Relaxed surfaces of NiGeO2 (P1)

Miller indices refer to the conventional cell with roughly a = 4.6 Å, b = 4.9 Å, c = 5.3 Å, alpha = 71.1°, beta = 86.0°, gamma = 72.4°. A slab's termination, or an adsorbate's site, needn't be the most stable one. Unless it was free, the lattice is the bulk crystal's, which may come from another functional.

A (011) slab (8 Ge, 8 Ni and 16 O atoms, net moment 6 μB), relaxed in r2SCAN+U with the first 16 atoms held:
32
Lattice="-3.3223 5.7246 0 -5.6214 -5.7246 0 0 0 20.542" pbc="T T F"
O -5.551 -0.013 8.683
O -1.079 -0.013 8.683
Ni -6.601 -1.457 9.089
Ni -2.129 -1.457 9.089
O -6.273 2.553 9.234
O -1.801 2.553 9.234
Ge -5.992 -4.383 9.626
Ge -4.842 1.341 9.626
Ni -4.211 -3.379 10.916
Ni -3.061 2.346 10.916
Ge -6.583 -0.941 11.339
Ge -2.111 -0.941 11.339
O -6.2 0.874 11.323
O -1.728 0.874 11.323
O -3.76 -1.536 11.744
O -2.61 4.188 11.744
Ge -3.451 -3.358 7.278
Ni -4.205 -0.034 7.302
Ge -2.262 2.329 7.269
O -7.59 -1.525 7.368
O -3.122 -1.507 7.364
Ni -8.543 -0.009 7.439
O -5.193 -3.883 7.86
O -3.992 1.782 7.853
O -5.175 -3.446 12.71
O -4.021 2.276 12.713
Ni -5.168 0.904 12.886
Ni -0.701 0.908 12.889
O -5.907 -0.818 13.082
O -1.434 -0.819 13.083
Ge -4.444 -1.962 13.54
Ge -3.293 3.764 13.54

A (011) slab (8 Ge, 8 Ni and 16 O atoms, net moment 8 μB), relaxed in r2SCAN+U with the first 16 atoms held:
32
Lattice="-3.3223 5.7246 0 -5.6214 -5.7246 0 0 0 20.542" pbc="T T F"
O -5.551 -0.013 7.297
O -1.079 -0.013 7.297
Ni -6.601 -1.457 7.703
Ni -2.129 -1.457 7.703
O -6.273 2.553 7.849
O -1.801 2.553 7.849
Ge -5.992 -4.383 8.24
Ge -4.842 1.341 8.24
Ni -4.211 -3.379 9.531
Ni -3.061 2.346 9.531
O -6.2 0.874 9.938
O -1.728 0.874 9.938
Ge -6.583 -0.941 9.954
Ge -2.111 -0.941 9.954
O -3.76 -1.536 10.358
O -2.61 4.188 10.358
Ge -3.421 -3.372 5.892
Ni -8.682 -0.029 5.915
Ni -4.208 -0.032 5.916
Ge -2.271 2.353 5.891
O -7.598 -1.502 5.985
O -3.123 -1.504 5.983
O -5.148 -3.932 6.456
O -3.996 1.79 6.456
O -5.165 -3.453 11.33
O -4.015 2.271 11.329
Ni -5.182 0.907 11.508
Ni -0.71 0.907 11.507
O -5.911 -0.82 11.701
O -1.439 -0.82 11.701
Ge -4.444 -1.962 12.154
Ge -3.294 3.763 12.153

A (011) slab (8 Ge, 8 Ni and 16 O atoms, net moment 8 μB), relaxed in r2SCAN+U with the first 10 atoms held:
32
Lattice="-3.3223 5.7246 0 -5.6214 -5.7246 0 0 0 20.542" pbc="T T F"
Ge -3.421 -3.372 5.891
Ni -8.682 -0.029 5.913
Ni -4.208 -0.032 5.914
Ge -2.271 2.353 5.89
O -7.598 -1.502 5.984
O -3.123 -1.504 5.982
O -5.148 -3.932 6.455
O -3.996 1.79 6.454
O -5.551 -0.013 7.296
O -1.079 -0.013 7.296
Ni -6.558 -1.497 7.682
Ni -2.086 -1.498 7.681
O -6.263 2.558 7.873
O -1.791 2.558 7.873
Ge -5.983 -4.326 8.198
Ge -4.833 1.398 8.198
Ni -4.214 -3.412 9.551
Ni -3.063 2.311 9.551
Ge -6.387 -1.073 9.973
Ge -1.917 -1.074 9.972
O -6.334 0.782 9.968
O -1.862 0.78 9.968
O -3.446 -1.818 10.521
O -2.295 3.905 10.52
O -5.18 -3.441 11.337
O -4.023 2.278 11.342
Ni -5.198 0.938 11.473
Ni -0.719 0.932 11.468
O -5.634 -0.855 11.671
O -1.159 -0.859 11.667
Ge -4.291 -2.084 12.237
Ge -3.136 3.639 12.237

A (011) slab (8 Ge, 8 Ni and 16 O atoms, net moment 8 μB), relaxed in r2SCAN+U with the first 10 atoms held:
32
Lattice="-3.3223 5.7246 0 -5.6214 -5.7246 0 0 0 20.542" pbc="T T F"
Ge -4.444 -1.962 5.89
Ge -3.294 3.763 5.89
O -5.911 -0.82 6.342
O -1.439 -0.82 6.342
Ni -5.182 0.907 6.536
Ni -0.71 0.907 6.536
O -5.165 -3.453 6.713
O -4.015 2.271 6.714
O -3.76 -1.536 7.685
O -2.61 4.188 7.685
Ge -6.575 -0.93 8.101
Ge -2.104 -0.93 8.1
O -6.307 0.902 8.081
O -1.834 0.903 8.082
Ni -4.259 -3.339 8.52
Ni -3.108 2.385 8.52
Ge -6.04 -4.255 9.858
Ge -4.891 1.471 9.858
O -6.328 2.625 10.182
O -1.856 2.625 10.181
Ni -6.651 -1.418 10.37
Ni -2.179 -1.419 10.369
O -5.626 0.06 10.75
O -1.155 0.059 10.749
O -5.219 -3.872 11.623
O -4.069 1.853 11.624
O -7.666 -1.455 12.079
O -3.193 -1.453 12.079
Ni -8.768 0.006 12.127
Ni -4.297 0.006 12.128
Ge -3.486 -3.316 12.174
Ge -2.336 2.407 12.173

A (011) slab with H2O added as an adsorbate (8 Ge, 2 H, 8 Ni and 17 O atoms, net moment 8 μB), relaxed in r2SCAN+U with the first 10 atoms held:
35
Lattice="-3.3223 5.7246 0 -5.6214 -5.7246 0 0 0 20.542" pbc="T T F"
Ge -4.444 -1.962 5.89
Ge -3.294 3.763 5.89
O -5.911 -0.82 6.342
O -1.439 -0.82 6.342
Ni -5.182 0.907 6.536
Ni -0.71 0.907 6.536
O -5.165 -3.453 6.713
O -4.015 2.271 6.714
O -3.76 -1.536 7.685
O -2.61 4.188 7.685
Ge -6.569 -0.938 8.1
Ge -2.11 -0.922 8.098
O -6.301 0.909 8.091
O -1.843 0.902 8.073
Ni -4.275 -3.343 8.521
Ni -3.091 2.385 8.522
Ge -4.903 1.483 9.824
Ge -6.012 -4.292 9.9
O -6.349 2.628 10.196
O -1.821 2.622 10.196
Ni -6.646 -1.397 10.38
Ni -2.185 -1.417 10.363
O -5.59 0.073 10.758
O -1.184 0.056 10.775
O -5.202 -3.916 11.634
O -4.071 1.918 11.6
O -7.696 -1.398 12.017
O -3.181 -1.45 12.138
Ni -4.228 0.075 12.112
Ge -2.334 2.489 12.148
Ge -3.499 -3.391 12.152
Ni -0.025 0.001 12.342
H -1.986 -1.271 13.125
O -1.139 -1.044 13.645
H -4.067 3.844 13.917

A (011) slab with H2O added as an adsorbate (8 Ge, 2 H, 8 Ni and 17 O atoms, net moment 6 μB), relaxed in r2SCAN+U with the first 10 atoms held:
35
Lattice="-3.3223 5.7246 0 -5.6214 -5.7246 0 0 0 20.542" pbc="T T F"
Ge -4.444 -1.962 5.89
Ge -3.294 3.763 5.89
O -5.911 -0.82 6.342
O -1.439 -0.82 6.342
Ni -5.182 0.907 6.536
Ni -0.71 0.907 6.536
O -5.165 -3.453 6.713
O -4.015 2.271 6.714
O -3.76 -1.536 7.685
O -2.61 4.188 7.685
Ge -6.524 -1.069 8.144
Ge -2.102 -1.019 8.118
O -6.261 0.847 8.215
O -1.87 0.882 8.187
Ni -3.255 2.469 8.595
Ni -4.557 -3.194 8.656
Ge -5.09 1.377 9.649
Ge -6.364 -4.404 9.745
O -3.156 -3.201 10.225
O -1.993 2.647 10.217
Ni -2.269 -1.519 10.436
Ni -6.432 -1.388 10.456
O -1.368 0.043 10.816
O -5.203 0.074 10.835
O -7.816 -1.123 11.981
Ge -2.465 2.866 12.017
Ge -3.673 -3.349 12.098
O -3.352 -1.593 12.087
Ni -5.6 -5.172 12.179
Ni -3.924 0.232 12.245
O -4.067 2.156 12.159
O -1.207 1.985 12.869
H -2.094 0.985 13.605
H -2.44 -0.554 13.911
O -2.845 0.32 13.854

A (011) slab with NH3 added as an adsorbate (8 Ge, 3 H, 1 N, 8 Ni and 16 O atoms, net moment 8 μB), relaxed in r2SCAN+U with the first 10 atoms held:
36
Lattice="-3.3223 5.7246 0 -5.6214 -5.7246 0 0 0 20.542" pbc="T T F"
Ge -4.444 -1.962 5.89
Ge -3.294 3.763 5.89
O -5.911 -0.82 6.342
O -1.439 -0.82 6.342
Ni -5.182 0.907 6.536
Ni -0.71 0.907 6.536
O -5.165 -3.453 6.713
O -4.015 2.271 6.714
O -3.76 -1.536 7.685
O -2.61 4.188 7.685
Ge -6.582 -0.921 8.106
Ge -2.099 -0.929 8.092
O -6.316 0.897 8.071
O -1.839 0.913 8.078
Ni -4.232 -3.343 8.513
Ni -3.131 2.388 8.529
Ge -6.052 -4.219 9.822
Ge -4.842 1.425 9.945
O -6.283 2.615 10.193
O -1.88 2.638 10.206
Ni -2.153 -1.412 10.341
Ni -6.679 -1.4 10.394
O -1.151 0.085 10.709
O -5.66 0.06 10.816
O -5.212 -3.844 11.582
O -4.065 1.81 11.684
O -3.153 -1.403 12
Ge -3.484 -3.245 12.136
O -7.712 -1.453 12.148
Ni -8.791 0.036 12.087
Ge -2.354 2.366 12.176
Ni -4.433 -0.053 12.341
H -6.507 -0.838 13.538
N -5.74 -0.303 13.968
H -6.116 0.598 14.247
H -5.41 -0.797 14.789

A (011) slab with NH3 added as an adsorbate (8 Ge, 3 H, 1 N, 8 Ni and 16 O atoms, net moment 8 μB), relaxed in r2SCAN+U with the first 10 atoms held:
36
Lattice="-3.3223 5.7246 0 -5.6214 -5.7246 0 0 0 20.542" pbc="T T F"
Ge -4.444 -1.962 5.89
Ge -3.294 3.763 5.89
O -5.911 -0.82 6.342
O -1.439 -0.82 6.342
Ni -5.182 0.907 6.536
Ni -0.71 0.907 6.536
O -5.165 -3.453 6.713
O -4.015 2.271 6.714
O -3.76 -1.536 7.685
O -2.61 4.188 7.685
O -1.922 0.935 8.033
Ge -6.503 -1.127 8.132
Ge -2.127 -0.863 8.056
O -6.358 0.917 8.1
Ni -4.369 -3.248 8.526
Ni -3.199 2.356 8.562
Ge -5.24 1.254 9.684
Ge -5.981 -3.852 10.185
O -2.956 -2.979 10.166
Ni -1.869 -1.404 10.281
O -2.123 2.419 10.483
O -6.3 0.032 10.583
O -0.531 0.04 10.905
O -5.263 -2.859 11.612
Ni -4.876 -0.66 11.794
Ni -7.694 -0.593 11.752
O -4.387 1.335 11.753
Ge -3.479 -3.173 12.115
O -2.974 -1.286 12.086
Ge -2.777 1.868 12.099
Ni -1.475 -0.208 12.576
O -3.285 3.896 12.745
N -6.341 -0.728 13.13
H -2.931 3.896 13.643
H -6.318 -1.591 13.664
H -6.387 0.058 13.767

A (011) slab with NH3 added as an adsorbate (8 Ge, 3 H, 1 N, 8 Ni and 16 O atoms, net moment 8 μB), relaxed in r2SCAN+U with the first 10 atoms held:
36
Lattice="-3.3223 5.7246 0 -5.6214 -5.7246 0 0 0 20.542" pbc="T T F"
Ge -4.444 -1.962 5.89
Ge -3.294 3.763 5.89
O -5.911 -0.82 6.342
O -1.439 -0.82 6.342
Ni -5.182 0.907 6.536
Ni -0.71 0.907 6.536
O -5.165 -3.453 6.713
O -4.015 2.271 6.714
O -3.76 -1.536 7.685
O -2.61 4.188 7.685
Ge -6.578 -0.926 8.098
Ge -2.099 -0.941 8.103
O -6.311 0.899 8.074
O -1.831 0.903 8.091
Ni -4.251 -3.348 8.521
Ni -3.113 2.388 8.519
Ge -6.061 -4.255 9.831
Ge -4.851 1.457 9.877
O -6.315 2.586 10.189
O -1.856 2.645 10.198
Ni -6.597 -1.412 10.366
Ni -2.164 -1.445 10.376
O -5.507 0.014 10.745
O -1.166 0.068 10.756
O -5.226 -3.835 11.597
O -4.075 1.922 11.617
O -3.095 -1.52 12.083
O -7.631 -1.419 12.116
Ni -8.746 0.044 12.095
Ge -3.467 -3.337 12.159
Ni -4.201 0.008 12.219
Ge -2.356 2.424 12.155
H -6.207 -0.966 13.305
N -5.39 -0.53 13.76
H -5.73 0.281 14.265
H -4.994 -1.19 14.42

A (011) slab with NH3 added as an adsorbate (8 Ge, 3 H, 1 N, 8 Ni and 16 O atoms, net moment 6 μB), relaxed in r2SCAN+U with the first 10 atoms held:
36
Lattice="-3.3223 5.7246 0 -5.6214 -5.7246 0 0 0 20.542" pbc="T T F"
Ge -4.444 -1.962 5.89
Ge -3.294 3.763 5.89
O -5.911 -0.82 6.342
O -1.439 -0.82 6.342
Ni -5.182 0.907 6.536
Ni -0.71 0.907 6.536
O -5.165 -3.453 6.713
O -4.015 2.271 6.714
O -3.76 -1.536 7.685
O -2.61 4.188 7.685
Ge -6.577 -0.923 8.096
Ge -2.103 -0.94 8.103
O -6.31 0.905 8.071
O -1.835 0.9 8.092
Ni -4.26 -3.348 8.521
Ni -3.112 2.39 8.523
Ge -6.066 -4.27 9.838
Ge -4.853 1.441 9.856
O -6.324 2.573 10.185
O -1.842 2.645 10.202
Ni -6.535 -1.424 10.346
Ni -2.171 -1.464 10.37
O -5.402 -0.036 10.695
O -1.207 0.057 10.767
O -5.224 -3.883 11.595
O -4.082 1.947 11.629
Ni -3.742 0.125 12.03
Ge -3.47 -3.369 12.147
O -3.045 -1.537 12.098
O -7.599 -1.407 12.111
Ni -8.765 -0.002 12.094
Ge -2.336 2.468 12.161
H -5.606 -0.526 13.473
N -4.758 -0.029 13.746
H -5.037 0.889 14.075
H -4.292 -0.542 14.486

A (011) slab with H added as an adsorbate (8 Ge, 1 H, 8 Ni and 16 O atoms, net moment 9 μB), relaxed in r2SCAN+U with the first 10 atoms held:
33
Lattice="-3.3223 5.7246 0 -5.6214 -5.7246 0 0 0 20.542" pbc="T T F"
Ge -3.421 -3.372 5.891
Ni -8.682 -0.029 5.913
Ni -4.208 -0.032 5.914
Ge -2.271 2.353 5.89
O -7.598 -1.502 5.984
O -3.123 -1.504 5.982
O -5.148 -3.932 6.455
O -3.996 1.79 6.454
O -5.551 -0.013 7.296
O -1.079 -0.013 7.296
Ni -2.123 -1.482 7.68
Ni -6.601 -1.459 7.779
O -6.292 2.543 7.862
O -1.752 2.525 7.933
Ge -5.908 -4.343 8.132
Ge -4.861 1.411 8.239
Ni -2.971 2.234 9.499
Ni -4.158 -3.523 9.614
O -6.004 0.893 9.921
Ge -1.997 -1.124 9.96
Ge -6.342 -0.898 10.126
O -2.553 0.565 10.532
O -3.237 -2.16 10.664
O -7.894 -0.9 11.021
Ni -0.48 0.42 11.098
O -5.37 -3.484 11.201
O -3.889 2.701 11.156
Ni -4.426 0.893 11.256
O -5.233 -0.808 11.599
Ge -4.349 -2.358 12.248
Ge -2.823 3.6 12.412
O -0.781 -0.693 12.715
H -1.657 -0.958 13.017

A (011) slab with H added as an adsorbate (8 Ge, 1 H, 8 Ni and 16 O atoms, net moment 7 μB), relaxed in r2SCAN+U with the first 10 atoms held:
33
Lattice="-3.3223 5.7246 0 -5.6214 -5.7246 0 0 0 20.542" pbc="T T F"
Ge -4.444 -1.962 5.89
Ge -3.294 3.763 5.89
O -5.911 -0.82 6.342
O -1.439 -0.82 6.342
Ni -5.182 0.907 6.536
Ni -0.71 0.907 6.536
O -5.165 -3.453 6.713
O -4.015 2.271 6.714
O -3.76 -1.536 7.685
O -2.61 4.188 7.685
O -1.875 0.922 8.037
Ge -6.561 -1.041 8.097
Ge -2.11 -0.896 8.094
O -6.292 0.868 8.145
Ni -4.275 -3.285 8.522
Ni -3.151 2.367 8.574
Ge -5.121 1.271 9.688
Ge -5.914 -4.287 9.882
O -6.245 2.718 10.111
O -1.852 2.44 10.206
Ni -4.826 4.008 10.15
Ni -6.56 -1.61 10.402
O -0.441 -0.237 10.543
O -5.998 0.121 10.846
O -5.139 -3.828 11.577
O -4.254 2.99 11.669
Ni -7.9 0.024 11.826
Ni -4.352 0.722 11.978
Ge -3.5 -3.078 12.13
Ge -2.58 2.449 12.094
O -7.249 -1.712 12.207
O -3.608 -1.132 12.171
H -2.753 -0.945 12.586

A (011) slab with H added as an adsorbate (8 Ge, 1 H, 8 Ni and 16 O atoms, net moment 9 μB), relaxed in r2SCAN+U with the first 10 atoms held:
33
Lattice="-3.3223 5.7246 0 -5.6214 -5.7246 0 0 0 20.542" pbc="T T F"
Ge -4.444 -1.962 5.89
Ge -3.294 3.763 5.89
O -5.911 -0.82 6.342
O -1.439 -0.82 6.342
Ni -5.182 0.907 6.536
Ni -0.71 0.907 6.536
O -5.165 -3.453 6.713
O -4.015 2.271 6.714
O -3.76 -1.536 7.685
O -2.61 4.188 7.685
Ge -6.56 -1.031 8.099
Ge -2.081 -0.937 8.11
O -6.293 0.88 8.149
O -1.851 0.904 8.06
Ni -4.294 -3.277 8.534
Ni -3.097 2.339 8.533
Ge -5.131 1.319 9.677
Ge -5.911 -4.239 9.93
O -1.847 2.49 10.224
O -6.319 2.647 10.206
Ni -6.55 -1.567 10.408
Ni -1.632 -1.599 10.466
O -0.42 -0.128 10.684
O -5.897 0.12 10.861
O -5.139 -3.737 11.651
O -4.181 2.83 11.774
O -3.173 -1.034 11.879
Ni -7.843 0.112 11.873
Ni -4.158 0.722 11.864
Ge -3.487 -3.082 12.14
O -7.22 -1.629 12.222
Ge -2.444 2.471 12.197
H -2.578 -0.876 12.628

A (011) slab with H added as an adsorbate (8 Ge, 1 H, 8 Ni and 16 O atoms, net moment 11 μB), relaxed in r2SCAN+U with the first 10 atoms held:
33
Lattice="-3.3223 5.7246 0 -5.6214 -5.7246 0 0 0 20.542" pbc="T T F"
Ge -4.444 -1.962 5.89
Ge -3.294 3.763 5.89
O -5.911 -0.82 6.342
O -1.439 -0.82 6.342
Ni -5.182 0.907 6.536
Ni -0.71 0.907 6.536
O -5.165 -3.453 6.713
O -4.015 2.271 6.714
O -3.76 -1.536 7.685
O -2.61 4.188 7.685
Ge -6.54 -1.079 8.133
Ge -2.102 -0.936 8.096
O -1.862 0.907 8.095
O -6.297 0.888 8.187
Ni -4.399 -3.264 8.571
Ni -3.135 2.397 8.607
Ge -5.099 1.372 9.576
Ge -6.067 -4.299 9.896
O -6.354 2.627 10.174
Ni -6.513 -1.506 10.434
Ni -2.101 -1.477 10.356
O -1.894 2.45 10.422
O -0.971 -0.093 10.746
O -5.505 0.127 10.785
O -5.117 -3.974 11.631
Ge -3.456 -3.325 12.137
O -3.12 -1.454 12.063
Ni -8.605 -0.119 12.127
Ni -4.218 0.011 12.137
O -3.887 1.957 12.228
O -7.438 -1.496 12.351
Ge -1.954 2.402 12.427
H -4.41 2.32 12.956

A (011) slab with H added as an adsorbate (8 Ge, 1 H, 8 Ni and 16 O atoms, net moment 7 μB), relaxed in r2SCAN+U with the first 10 atoms held:
33
Lattice="-3.3223 5.7246 0 -5.6214 -5.7246 0 0 0 20.542" pbc="T T F"
Ge -4.444 -1.962 5.89
Ge -3.294 3.763 5.89
O -5.911 -0.82 6.342
O -1.439 -0.82 6.342
Ni -5.182 0.907 6.536
Ni -0.71 0.907 6.536
O -5.165 -3.453 6.713
O -4.015 2.271 6.714
O -3.76 -1.536 7.685
O -2.61 4.188 7.685
Ge -6.559 -1.024 8.08
Ge -2.1 -0.961 8.109
O -6.377 0.866 8.187
O -1.863 0.898 8.17
Ni -4.372 -3.3 8.554
Ni -3.201 2.388 8.577
Ge -5.143 1.346 9.568
Ge -6.152 -4.297 9.8
O -6.383 2.606 10.158
O -1.903 2.603 10.299
Ni -2.131 -1.492 10.37
Ni -6.585 -1.446 10.405
O -5.542 0.052 10.731
O -1.093 -0.012 10.769
O -5.23 -3.859 11.585
Ni -3.913 0.086 11.848
O -3.975 2.106 11.961
O -3.051 -1.536 12.087
Ni -8.617 0.008 12.061
Ge -3.521 -3.332 12.16
O -7.453 -1.403 12.176
Ge -2.076 2.492 12.334
H -4.511 2.304 12.744

A (011) slab with H added as an adsorbate (8 Ge, 1 H, 8 Ni and 16 O atoms, net moment 9 μB), relaxed in r2SCAN+U with the first 10 atoms held:
33
Lattice="-3.3223 5.7246 0 -5.6214 -5.7246 0 0 0 20.542" pbc="T T F"
Ge -4.444 -1.962 5.89
Ge -3.294 3.763 5.89
O -5.911 -0.82 6.342
O -1.439 -0.82 6.342
Ni -5.182 0.907 6.536
Ni -0.71 0.907 6.536
O -5.165 -3.453 6.713
O -4.015 2.271 6.714
O -3.76 -1.536 7.685
O -2.61 4.188 7.685
Ge -6.541 -1.058 8.12
Ge -2.09 -0.951 8.104
O -1.831 0.883 8.095
O -6.265 0.901 8.164
Ni -3.109 2.396 8.547
Ni -4.348 -3.321 8.561
Ge -5.041 1.371 9.582
Ge -6.135 -4.249 9.933
O -1.929 2.613 10.148
O -6.363 2.569 10.191
Ni -2.095 -1.496 10.376
Ni -6.54 -1.408 10.604
O -0.973 -0.074 10.752
O -5.228 0.096 10.81
H -2.642 2.109 11.391
O -5.388 -3.769 11.81
Ni -8.348 -0.237 11.888
O -3.069 -1.528 12.099
Ge -3.476 -3.339 12.168
Ni -3.88 0.142 12.181
O -2.858 1.758 12.325
O -7.116 -1.529 12.477
Ge -6.934 -3.174 13.247

A (011) slab with H added as an adsorbate (8 Ge, 1 H, 8 Ni and 16 O atoms, net moment 7.9 μB), relaxed in r2SCAN+U with the first 10 atoms held:
33
Lattice="-3.3223 5.7246 0 -5.6214 -5.7246 0 0 0 20.542" pbc="T T F"
Ge -4.444 -1.962 5.89
Ge -3.294 3.763 5.89
O -5.911 -0.82 6.342
O -1.439 -0.82 6.342
Ni -5.182 0.907 6.536
Ni -0.71 0.907 6.536
O -5.165 -3.453 6.713
O -4.015 2.271 6.714
O -3.76 -1.536 7.685
O -2.61 4.188 7.685
Ge -6.555 -1.029 8.091
Ge -2.087 -1.031 8.111
O -1.838 0.842 8.203
O -6.366 0.877 8.218
Ni -4.42 -3.289 8.617
Ni -3.199 2.419 8.558
Ge -5.138 1.355 9.578
Ge -6.275 -4.349 9.721
O -1.905 2.676 10.075
O -6.414 2.567 10.24
Ni -6.464 -1.503 10.398
Ni -2.128 -1.506 10.431
O -0.978 -0.068 10.742
O -5.303 -0.01 10.721
H -2.713 2.112 11.388
Ni -8.341 -0.095 11.948
O -5.348 -3.763 12.076
O -3.111 -1.498 12.129
O -7.068 -1.506 12.21
Ni -3.991 0.154 12.157
Ge -3.471 -3.321 12.259
O -2.883 1.729 12.29
Ge -6.895 -3.074 13.177

A (011) slab (8 Ge, 8 Ni and 16 O atoms, net moment 8 μB), relaxed in r2SCAN+U with the first 10 atoms held:
32
Lattice="-3.3223 5.7246 0 -5.6214 -5.7246 0 0 0 20.542" pbc="T T F"
Ge -3.421 -3.372 5.891
Ni -8.682 -0.029 5.913
Ni -4.208 -0.032 5.914
Ge -2.271 2.353 5.89
O -7.598 -1.502 5.984
O -3.123 -1.504 5.982
O -5.148 -3.932 6.455
O -3.996 1.79 6.454
O -5.551 -0.013 7.296
O -1.079 -0.013 7.296
Ni -6.55 -1.504 7.674
Ni -2.076 -1.504 7.676
O -6.266 2.559 7.871
O -1.794 2.557 7.867
Ge -5.989 -4.323 8.198
Ge -4.844 1.398 8.202
Ni -3.073 2.29 9.545
Ni -4.22 -3.429 9.556
O -6.355 0.749 9.934
Ge -6.321 -1.098 9.969
Ge -1.85 -1.088 9.971
O -1.883 0.757 9.96
O -7.791 -1.937 10.561
O -3.328 -1.915 10.559
O -5.058 -3.523 11.426
O -3.961 2.219 11.386
Ni -5.327 1.03 11.538
Ni -0.813 1.022 11.538
O -5.51 -0.859 11.638
O -1.023 -0.86 11.634
Ge -3.072 3.598 12.25
Ge -4.21 -2.097 12.259
